Relaxed structures: P-6c2 BaTiSi3O9(0001) on R-3m GeSb2Te4(0001)

4 cells of BaTiSi3O9(0001) on 9 of GeSb2Te4(0001), with [1-210] along [1-210]; the film is strained by −3.6% and −3.6% in the plane and +3.1% along its normal. The learned potential PET-MAD placed the film on the substrate, for up to three pairs of terminations. DFT then relaxed up to 6 Å on each side of the interface, with the rest of the substrate held and the rest of the film rigid, and the same atoms of each slab alone.

The strained slab of P-6c2 BaTiSi3O9(0001) alone (16 Ba, 144 O, 48 Si and 16 Ti atoms), relaxed in r2SCAN+rVV10:
224
Lattice="12.7795 0 0 -6.3898 11.0674 0 0 0 33.6" pbc="T T F"
O 0.199 3.246 6.934
O 6.589 3.245 6.933
O 1.663 1.301 7.021
O 8.053 1.301 7.02
O -3.534 7.161 7.07
O 2.855 7.161 7.07
O 3.58 2.741 7.16
O 9.969 2.741 7.16
O -0.462 10.526 7.31
O 5.928 10.526 7.31
O -1.611 4.972 7.354
O 4.778 4.972 7.354
Si 1.846 2.978 7.521
Si 8.235 2.977 7.522
O 0.159 7.947 7.485
O 6.548 7.947 7.485
O -4.359 9.775 7.49
O 2.031 9.775 7.49
Si -1.318 3.328 7.559
Si 5.072 3.328 7.559
O 2.111 4.742 7.652
O 8.502 4.741 7.652
Si 1.067 0.047 7.769
Si 7.457 0.047 7.769
Si -2.999 5.721 7.796
Si 3.391 5.721 7.796
Si -4.567 8.187 7.813
Si 1.822 8.187 7.813
Si -0.838 9.114 7.941
Si 5.552 9.114 7.941
O -1.952 8.979 9.002
O 4.438 8.979 9.002
O -1.075 2.684 9.08
O 5.314 2.684 9.08
O 1.64 2.839 9.163
O 8.03 2.839 9.163
O 0.884 0.307 9.348
O 7.273 0.307 9.348
O -2.488 6.207 9.267
O 3.902 6.207 9.267
O 1.815 7.861 9.376
O 8.205 7.861 9.376
Ba 0.209 5.627 9.915
Ba 6.599 5.627 9.915
Ba 3.533 0.533 10.111
Ba 9.922 0.533 10.11
Ti 0.353 2.078 10.283
Ti 6.743 2.078 10.283
Ti -2.933 7.631 10.446
Ti 3.456 7.631 10.446
O -1.309 7.538 11.426
O 5.081 7.538 11.426
O 5.798 0.849 11.457
O 12.188 0.849 11.457
O 1.848 1.954 11.511
O 8.238 1.954 11.511
O -0.312 3.518 11.457
O 6.078 3.518 11.457
O 2.566 6.416 11.505
O 8.956 6.416 11.505
O -3.497 9.121 11.465
O 2.893 9.121 11.465
Si 6.217 0.072 12.812
Si 12.607 0.072 12.812
O 3.98 2.508 12.813
O 10.37 2.508 12.813
Si 2.362 2.719 12.813
Si 8.752 2.719 12.813
Si -1.197 3.591 12.811
Si 5.193 3.591 12.811
O 2.031 4.31 12.809
O 8.421 4.31 12.809
O -1.823 5.097 12.811
O 4.566 5.097 12.811
Si 3.022 5.605 12.812
Si 9.412 5.605 12.812
O 0.785 8.042 12.813
O 7.175 8.042 12.813
Si -0.833 8.252 12.813
Si 5.557 8.252 12.813
Si -4.392 9.125 12.811
Si 1.998 9.125 12.811
O -1.164 9.844 12.809
O 5.226 9.844 12.809
O -5.018 10.631 12.811
O 1.372 10.631 12.811
O 5.878 0.823 14.188
O 12.268 0.823 14.188
O 1.881 2.046 14.188
O 8.271 2.046 14.188
O -0.374 3.509 14.185
O 6.016 3.509 14.185
O 2.683 6.356 14.188
O 9.073 6.356 14.188
O -1.314 7.58 14.188
O 5.076 7.58 14.188
O -3.568 9.042 14.185
O 2.821 9.042 14.185
Ba 3.526 0.284 15.336
Ba 9.916 0.284 15.336
Ti 0.33 2.126 15.335
Ti 6.72 2.126 15.335
Ba 0.331 5.818 15.336
Ba 6.721 5.818 15.336
Ti -2.865 7.66 15.335
Ti 3.525 7.66 15.335
O 1.175 0.827 16.484
O 7.565 0.827 16.484
O 5.171 2.049 16.482
O 11.561 2.049 16.482
O 1.036 3.508 16.483
O 7.425 3.508 16.483
O -2.019 6.361 16.484
O 4.37 6.361 16.484
O 1.976 7.583 16.482
O 8.366 7.583 16.482
O -2.159 9.042 16.483
O 4.23 9.042 16.483
Si 0.835 0.071 17.858
Si 7.224 0.071 17.858
O 3.071 2.507 17.858
O 9.461 2.507 17.858
Si 4.688 2.72 17.857
Si 11.078 2.72 17.857
Si 1.86 3.593 17.857
Si 8.25 3.593 17.857
O -1.368 4.31 17.857
O 5.022 4.31 17.857
O 2.485 5.099 17.855
O 8.875 5.099 17.855
Si -2.36 5.605 17.858
Si 4.03 5.605 17.858
O -0.124 8.041 17.858
O 6.266 8.041 17.858
Si 1.494 8.253 17.857
Si 7.883 8.253 17.857
Si -1.335 9.126 17.857
Si 5.055 9.126 17.857
O -4.563 9.844 17.857
O 1.827 9.844 17.857
O -0.71 10.633 17.855
O 5.68 10.633 17.855
O 1.177 0.825 19.233
O 7.566 0.825 19.233
O 5.173 2.047 19.23
O 11.562 2.047 19.23
O 1.037 3.511 19.231
O 7.426 3.511 19.231
O -2.018 6.359 19.233
O 4.371 6.359 19.233
O 1.978 7.58 19.23
O 8.367 7.58 19.23
O -2.158 9.045 19.231
O 4.231 9.045 19.231
Ba 3.526 0.287 20.386
Ba 9.916 0.287 20.386
Ti 0.332 2.128 20.379
Ti 6.722 2.128 20.379
Ba 0.331 5.82 20.386
Ba 6.721 5.82 20.386
Ti -2.863 7.662 20.379
Ti 3.527 7.662 20.379
O -3.746 9.164 21.267
O 2.644 9.164 21.267
O 1.897 1.974 21.531
O 8.286 1.974 21.531
O -0.384 3.567 21.474
O 6.006 3.567 21.474
O 2.563 6.463 21.599
O 8.953 6.463 21.599
O -1.483 7.593 21.649
O 4.907 7.593 21.649
O -0.446 0.846 21.654
O 5.944 0.846 21.654
O 1.999 4.253 22.745
O 8.389 4.253 22.745
O 0.706 8.042 22.695
O 7.095 8.042 22.695
Si -4.403 9.014 22.718
Si 1.987 9.014 22.718
O 4.05 2.546 22.842
O 10.44 2.546 22.842
Si 2.436 2.707 22.843
Si 8.826 2.707 22.843
Si -1.239 3.739 22.81
Si 5.151 3.739 22.81
O -1.954 5.179 22.853
O 4.436 5.179 22.853
Si 2.858 5.631 22.943
Si 9.247 5.631 22.943
Si 6.249 0.025 23.001
Si 12.638 0.025 23.001
Si -0.882 8.226 23.004
Si 5.507 8.226 23.004
O -1.179 9.847 22.984
O 5.211 9.847 22.984
O -4.993 10.538 23.108
O 1.397 10.538 23.108
O -3.34 8.684 23.835
O 3.05 8.684 23.835
O -0.383 3.714 24.186
O 6.007 3.714 24.186
O 2.03 2.061 24.28
O 8.42 2.061 24.28
O 2.437 6.177 24.392
O 8.827 6.177 24.392
O 5.885 0.727 24.452
O 12.275 0.727 24.452
O -1.058 7.582 24.471
O 5.332 7.582 24.471
Ti 0.36 2.286 25.071
Ti 6.75 2.286 25.071
Ba -2.99 10.744 25.227
Ba 3.399 10.744 25.227
Ti -2.737 7.348 25.44
Ti 3.653 7.348 25.44
Ba 0.234 5.689 25.992
Ba 6.623 5.689 25.992
O -2.046 6.131 26.503
O 4.343 6.131 26.503
O -3.237 8.681 26.476
O 3.153 8.681 26.476
O 0.438 2.759 26.665
O 6.828 2.759 26.665
